Relaxed surfaces of Fe (Im-3m)

Miller indices refer to the conventional cell with roughly a = 2.9 Å. A slab's termination, or an adsorbate's site, needn't be the most stable one. Unless it was free, the lattice is the bulk crystal's, which may come from another functional.

A (110) slab with H added as an adsorbate (Fe35H, net moment 95.7 μB), relaxed in r2SCAN with the first 21 atoms held:
36
Lattice="-4.137 4.6805 0 -6.6192 -2.3403 0 0 0 22.2469" pbc="T T F"
Fe -7.447 0 5.862
Fe -4.964 0 5.862
Fe -2.482 0 5.862
Fe 0 0 5.862
Fe -8.274 2.34 5.862
Fe -5.792 2.34 5.862
Fe -3.31 2.34 5.862
Fe -5.792 -1.17 7.854
Fe -3.31 -1.17 7.854
Fe -9.101 1.17 7.854
Fe -6.619 1.17 7.854
Fe -4.137 1.17 7.854
Fe -1.655 1.17 7.854
Fe -4.964 3.51 7.854
Fe -7.447 0 9.873
Fe -4.964 0 9.873
Fe -2.482 0 9.873
Fe 0 0 9.873
Fe -8.274 2.34 9.873
Fe -5.792 2.34 9.873
Fe -3.31 2.34 9.873
Fe -5.795 -1.167 11.89
Fe -9.095 1.175 11.9
Fe -6.617 1.17 11.901
Fe -4.138 1.17 11.891
Fe -1.657 1.164 11.906
Fe -7.442 3.507 11.885
Fe -4.96 3.507 11.895
Fe -7.443 -0.001 13.891
Fe -4.95 -0.015 13.885
Fe -2.487 0.004 13.92
Fe -8.279 2.341 13.917
Fe -5.77 2.323 13.882
Fe -3.295 2.35 13.878
Fe -4.142 4.674 13.881
H -3.719 -0.884 14.893

A (110) slab with H added as an adsorbate (Fe35H, net moment 95.7 μB), relaxed in r2SCAN with the first 21 atoms held:
36
Lattice="-4.137 4.6805 0 -6.6192 -2.3403 0 0 0 22.2469" pbc="T T F"
Fe -7.447 0 5.862
Fe -4.964 0 5.862
Fe -2.482 0 5.862
Fe 0 0 5.862
Fe -8.274 2.34 5.862
Fe -5.792 2.34 5.862
Fe -3.31 2.34 5.862
Fe -5.792 -1.17 7.854
Fe -3.31 -1.17 7.854
Fe -9.101 1.17 7.854
Fe -6.619 1.17 7.854
Fe -4.137 1.17 7.854
Fe -1.655 1.17 7.854
Fe -4.964 3.51 7.854
Fe -7.447 0 9.873
Fe -4.964 0 9.873
Fe -2.482 0 9.873
Fe 0 0 9.873
Fe -8.274 2.34 9.873
Fe -5.792 2.34 9.873
Fe -3.31 2.34 9.873
Fe -5.792 -1.172 11.896
Fe -3.31 -1.17 11.899
Fe -9.1 1.176 11.893
Fe -6.617 1.163 11.895
Fe -4.139 1.177 11.895
Fe -1.656 1.165 11.893
Fe -4.965 3.513 11.896
Fe -7.457 0.013 13.89
Fe -4.971 -0.002 13.881
Fe -2.499 -0.011 13.917
Fe 0 0 13.875
Fe -5.785 2.342 13.881
Fe -3.299 2.327 13.89
Fe -8.257 2.352 13.917
H -2.069 2.34 15.074

A (110) slab with N added as an adsorbate (Fe35N, net moment 94.6 μB), relaxed in r2SCAN with the first 21 atoms held:
36
Lattice="-4.137 4.6805 0 -6.6192 -2.3403 0 0 0 22.2469" pbc="T T F"
Fe -7.447 0 5.862
Fe -4.964 0 5.862
Fe -2.482 0 5.862
Fe 0 0 5.862
Fe -8.274 2.34 5.862
Fe -5.792 2.34 5.862
Fe -3.31 2.34 5.862
Fe -5.792 -1.17 7.854
Fe -3.31 -1.17 7.854
Fe -9.101 1.17 7.854
Fe -6.619 1.17 7.854
Fe -4.137 1.17 7.854
Fe -1.655 1.17 7.854
Fe -4.964 3.51 7.854
Fe -7.447 0 9.873
Fe -4.964 0 9.873
Fe -2.482 0 9.873
Fe 0 0 9.873
Fe -8.274 2.34 9.873
Fe -5.792 2.34 9.873
Fe -3.31 2.34 9.873
Fe -9.099 1.16 11.899
Fe -6.622 1.18 11.899
Fe -4.127 1.186 11.868
Fe -1.646 1.174 11.898
Fe -7.455 3.507 11.898
Fe -4.974 3.495 11.868
Fe -5.792 -1.17 11.956
Fe -7.353 -0.003 13.919
Fe -2.482 0 13.858
Fe -4.788 0.252 13.929
Fe -8.368 2.344 13.919
Fe -3.245 2.312 13.897
Fe -5.856 2.369 13.897
Fe -4.313 4.429 13.929
N -5.792 -1.17 14.336
